Relaxed surfaces of TiO2 (Pbca)

Miller indices refer to the conventional cell with roughly a = 5.1 Å, b = 9.2 Å, c = 5.4 Å. A slab's termination, or an adsorbate's site, needn't be the most stable one. Unless it was free, the lattice is the bulk crystal's, which may come from another functional.

A (021) slab (48 O and 24 Ti atoms), relaxed in r2SCAN:
72
Lattice="5.1343 0 0 0 14.2631 0 0 0 24.1905" pbc="T T F"
O 2.28 2.729 7.411
O 0.287 9.861 7.411
O 4.315 6.371 7.462
O 3.387 13.503 7.462
O 0.918 0.149 8.008
O 1.65 7.28 8.008
O 4.975 3.796 8.168
O 2.726 10.928 8.168
Ti 0.823 2.056 8.27
Ti 0.593 5.624 8.32
Ti 1.744 9.187 8.27
Ti 1.974 12.755 8.32
O 2.397 5.001 8.824
O 0.17 12.133 8.824
Ti 3.254 3.273 8.874
Ti 3.294 6.785 8.915
Ti 4.447 10.405 8.874
Ti 4.407 13.916 8.915
O 4.17 1.523 8.966
O 3.531 8.654 8.966
O 1.639 2.34 9.808
O 0.928 9.472 9.808
O 4.944 6.118 9.852
O 2.757 13.249 9.852
O 3.51 3.507 10.896
O 2.36 6.886 10.862
O 4.192 10.638 10.896
O 0.207 14.018 10.862
O 0.96 4.366 11.645
O 1.607 11.498 11.645
Ti 1.896 2.645 11.744
Ti 0.762 6.24 11.713
Ti 0.671 9.776 11.744
Ti 1.806 13.372 11.713
O 2.764 0.893 11.835
O 4.937 8.025 11.835
Ti 4.463 0.316 12.447
O 0.197 2.067 12.355
Ti 3.238 7.447 12.447
O 2.37 9.199 12.355
Ti 4.373 3.852 12.477
O 4.174 5.725 12.546
Ti 3.329 10.983 12.477
O 3.527 12.857 12.546
O 2.774 3.206 13.329
O 1.624 6.585 13.295
O 4.927 10.337 13.329
O 0.943 13.716 13.295
O 0.19 3.974 14.338
O 2.377 11.106 14.338
O 4.206 0.62 14.382
O 3.495 7.751 14.382
O 1.603 1.437 15.224
O 0.964 8.569 15.224
Ti 1.84 3.307 15.275
Ti 1.88 6.818 15.316
Ti 0.727 10.439 15.275
Ti 0.687 13.95 15.316
O 2.737 5.091 15.367
O 4.964 12.222 15.367
Ti 3.39 0.904 15.92
Ti 4.541 4.468 15.87
Ti 4.311 8.036 15.92
Ti 3.16 11.599 15.87
O 0.159 6.296 16.023
O 2.408 13.427 16.023
O 3.485 2.811 16.183
O 4.217 9.943 16.183
O 0.82 3.72 16.728
O 1.747 10.852 16.728
O 4.847 0.231 16.779
O 2.854 7.362 16.779

A (031) slab (64 O and 32 Ti atoms), relaxed in r2SCAN:
96
Lattice="5.1343 0 0 0 18.7664 0 0 0 27.1491" pbc="T T F"
O 0.263 18.144 7.479
O 2.818 0.276 8.02
O 4.255 14.527 8.08
Ti 1.73 17.56 8.326
O 1.628 15.56 8.448
O 2.291 10.953 8.734
Ti 4.302 18.584 8.914
Ti 0.556 14.009 9.041
O 4.963 12.15 9.256
O 3.543 17.003 9.279
O 3.402 7.577 9.454
Ti 3.217 15.142 9.457
Ti 0.823 10.483 9.694
O 2.348 13.438 9.694
O 0.917 8.561 9.809
O 0.981 17.999 9.884
O 0.286 3.982 10.107
Ti 3.265 11.756 10.075
Ti 1.988 7.008 10.426
O 4.172 10.089 10.51
O 4.921 14.737 10.477
O 2.745 5.185 10.628
O 4.256 0.705 10.671
Ti 4.42 8.247 10.817
Ti 1.754 3.514 11.073
O 0.184 6.489 11.057
O 1.675 1.625 11.204
O 1.633 11.038 11.16
O 2.35 15.678 11.337
Ti 4.461 4.822 11.443
Ti 0.714 18.716 11.625
O 2.759 7.772 11.848
O 3.55 3.129 11.9
O 3.504 12.394 12.003
O 4.942 17.023 12.091
Ti 3.339 1.323 12.24
Ti 0.751 15.234 12.287
O 2.406 18.268 12.361
O 0.942 4.093 12.528
O 0.954 13.377 12.58
O 0.202 8.71 12.697
Ti 3.24 16.562 12.77
Ti 1.886 11.711 12.999
O 4.975 0.817 13.126
O 4.169 14.879 13.198
O 4.189 5.414 13.375
O 2.76 10.014 13.433
Ti 4.369 13.034 13.491
Ti 1.802 8.238 13.658
O 0.193 11.259 13.716
O 1.622 15.858 13.774
O 2.408 1.689 14.023
O 1.602 6.393 13.951
Ti 4.453 9.562 14.15
Ti 0.672 4.711 14.379
O 2.769 12.562 14.452
O 3.521 7.895 14.569
O 3.509 17.179 14.621
O 4.973 3.005 14.788
Ti 0.772 1.183 14.909
Ti 3.319 6.039 14.862
O 2.374 4.249 15.059
O 0.937 8.878 15.146
O 0.983 18.143 15.249
O 0.192 13.501 15.301
Ti 3.281 2.556 15.524
Ti 1.894 16.45 15.706
O 4.917 5.595 15.812
O 4.242 0.881 15.945
O 4.2 10.234 15.989
O 2.751 14.783 16.092
Ti 4.321 17.758 16.077
Ti 1.853 13.025 16.332
O 1.689 1.8 16.478
O 0.178 16.087 16.521
O 1.605 11.184 16.639
O 2.353 6.535 16.672
Ti 4.555 14.264 16.723
O 2.853 17.29 17.043
Ti 0.698 9.517 17.074
O 3.548 3.274 17.265
O 3.484 12.712 17.34
O 4.915 7.834 17.455
Ti 3.39 10.789 17.455
Ti 0.65 6.131 17.692
O 0.835 13.695 17.695
O 0.975 4.269 17.871
O 2.396 9.123 17.893
Ti 3.124 7.264 18.108
Ti 1.735 2.689 18.235
O 4.858 10.319 18.415
O 4.195 5.713 18.701
Ti 4.298 3.712 18.823
O 0.251 2.23 19.129
O 1.688 6.745 19.069
O 2.83 3.128 19.67
